Relaxed structures: CaPtPdAl2

One point defect at a time was put into CaPtPdAl2: Pt-on-Al antisite (4-fold site); Al vacancy (5-fold site); Ca interstitial. The perfect cell has 30 atoms. Its lattice was held, and the atoms relaxed.

A neutral Pt-on-Al antisite (4-fold site) in CaPtPdAl2 (P4/nmm), 30-atom cell, relaxed in r2SCAN:
{"group": "C222", "cell": {"a": 6.13, "b": 18.39, "c": 9.982}, "sites": [["Al", "2c", 0, 0.5, 0.5], ["Al", "4h", 0, 0.1619, 0.5], ["Al", "4h", 0, 0.3331, 0.5], ["Al", "4k", 0.25, 0.25, 0.8727], ["Al", "8l", 0.2471, 0.4152, 0.119], ["Ca", "4k", 0.25, 0.25, 0.2496], ["Ca", "8l", 0.2458, 0.0808, 0.7498], ["Pd", "2a", 0, 0, 0], ["Pd", "2b", 0, 0.5, 0], ["Pd", "4g", 0, 0.1683, 0], ["Pd", "4g", 0, 0.3309, 0], ["Pt", "2d", 0, 0, 0.5], ["Pt", "4k", 0.25, 0.25, 0.6267], ["Pt", "8l", 0.2336, 0.4131, 0.3623]]}

A neutral Pt-on-Al antisite (4-fold site) in CaPtPdAl2 (P4/nmm), 30-atom cell, relaxed in PBEsol:
{"group": "C222", "cell": {"a": 6.081, "b": 18.244, "c": 10.011}, "sites": [["Al", "2c", 0, 0.5, 0.5], ["Al", "4h", 0, 0.161, 0.5], ["Al", "4h", 0, 0.3334, 0.5], ["Al", "4k", 0.25, 0.25, 0.871], ["Al", "8l", 0.2474, 0.415, 0.1191], ["Ca", "4k", 0.25, 0.25, 0.2503], ["Ca", "8l", 0.2461, 0.0807, 0.7503], ["Pd", "2a", 0, 0, 0], ["Pd", "2b", 0, 0.5, 0], ["Pd", "4g", 0, 0.1687, 0], ["Pd", "4g", 0, 0.3305, 0], ["Pt", "2d", 0, 0, 0.5], ["Pt", "4k", 0.25, 0.25, 0.6264], ["Pt", "8l", 0.2338, 0.4135, 0.3611]]}

A neutral Al vacancy (5-fold site) in CaPtPdAl2 (P4/nmm), 30-atom cell, relaxed in r2SCAN:
{"group": "Cmm2", "cell": {"a": 6.13, "b": 18.39, "c": 9.982}, "sites": [["Al", "2b", 0, 0.5, 0.12], ["Al", "4c", 0.25, 0.25, 0.5037], ["Al", "4e", 0, 0.1646, 0.1193], ["Al", "4e", 0, 0.3385, 0.8858], ["Al", "8f", 0.2489, 0.0834, 0.5018], ["Ca", "2a", 0, 0, 0.2481], ["Ca", "2b", 0, 0.5, 0.7548], ["Ca", "4e", 0, 0.1644, 0.7587], ["Ca", "4e", 0, 0.3352, 0.2407], ["Pd", "4c", 0.25, 0.25, 0.998], ["Pd", "8f", 0.2339, 0.0765, 0.9921], ["Pt", "2a", 0, 0, 0.6322], ["Pt", "2b", 0, 0.5, 0.3696], ["Pt", "4e", 0, 0.1668, 0.3688], ["Pt", "4e", 0, 0.3346, 0.6367]]}

A neutral Al vacancy (5-fold site) in CaPtPdAl2 (P4/nmm), 30-atom cell, relaxed in PBEsol:
{"group": "Cmm2", "cell": {"a": 6.081, "b": 18.244, "c": 10.011}, "sites": [["Al", "2b", 0, 0.5, 0.1185], ["Al", "4c", 0.25, 0.25, 0.5035], ["Al", "4e", 0, 0.1643, 0.12], ["Al", "4e", 0, 0.3385, 0.8854], ["Al", "8f", 0.2474, 0.0824, 0.503], ["Ca", "2a", 0, 0, 0.2462], ["Ca", "2b", 0, 0.5, 0.7558], ["Ca", "4e", 0, 0.1651, 0.7585], ["Ca", "4e", 0, 0.3356, 0.241], ["Pd", "4c", 0.25, 0.25, 0.9985], ["Pd", "8f", 0.2315, 0.0761, 0.9894], ["Pt", "2a", 0, 0, 0.6402], ["Pt", "2b", 0, 0.5, 0.3681], ["Pt", "4e", 0, 0.1662, 0.3686], ["Pt", "4e", 0, 0.3349, 0.6371]]}

A neutral Ca interstitial in CaPtPdAl2 (P4/nmm), 30-atom cell, relaxed in r2SCAN:
31
Lattice="4.3346 4.3346 0 -4.3346 8.6692 0 0 0 9.9817" pbc="T T T"
Al 0 6.502 0.999
Al 0.104 2.133 1.224
Al -0.104 10.871 1.224
Ca 2.15 4.507 2.261
Ca -2.15 8.497 2.261
Ca -2.167 4.335 2.363
Pt 0 6.502 3.433
Pt -0.361 2.205 3.6
Pt 0.361 10.798 3.6
Ca 2.167 2.167 4.497
Al -0.033 4.403 4.904
Al 0.033 8.6 4.904
Al 0 0 4.959
Al -1.929 6.522 4.959
Al 1.929 6.482 4.959
Pt -2.167 4.335 6.245
Pt 2.114 4.348 6.282
Pt -2.114 8.656 6.282
Ca -0.562 2.183 7.406
Al 2.167 2.167 7.403
Ca 0.562 10.821 7.406
Ca 0 6.502 7.538
Al -2.167 4.335 8.733
Al 2.1 4.357 8.774
Al -2.1 8.647 8.774
Pd 0 0 9.924
Pd 2.167 2.167 9.915
Pd -0.044 4.283 9.956
Pd -2.241 6.495 9.958
Pd 2.241 6.509 9.958
Pd 0.044 8.72 9.956

A neutral Ca interstitial in CaPtPdAl2 (P4/nmm), 30-atom cell, relaxed in PBEsol:
31
Lattice="4.3001 4.3001 0 -4.3001 8.6002 0 0 0 10.0106" pbc="T T T"
Al 0 6.45 1.023
Al 0.106 2.11 1.222
Al -0.106 10.79 1.222
Ca 2.13 4.457 2.268
Ca -2.13 8.443 2.268
Ca -2.15 4.3 2.373
Pt 0 6.45 3.449
Pt -0.349 2.167 3.594
Pt 0.349 10.734 3.594
Ca 2.15 2.15 4.533
Al -0.039 4.348 4.908
Al 0.039 8.553 4.908
Al 0 0 4.985
Al 1.926 6.439 4.974
Al -1.926 6.462 4.974
Pt -2.15 4.3 6.277
Pt 2.086 4.325 6.305
Pt -2.086 8.575 6.305
Ca -0.557 2.165 7.438
Al 2.15 2.15 7.418
Ca 0.557 10.735 7.438
Ca 0 6.45 7.552
Al -2.15 4.3 8.753
Al 2.078 4.339 8.793
Al -2.078 8.562 8.793
Pd 0 0 9.935
Pd 2.15 2.15 9.921
Pd -0.044 4.25 9.989
Pd -2.222 6.437 9.997
Pd 2.222 6.464 9.997
Pd 0.044 8.65 9.989
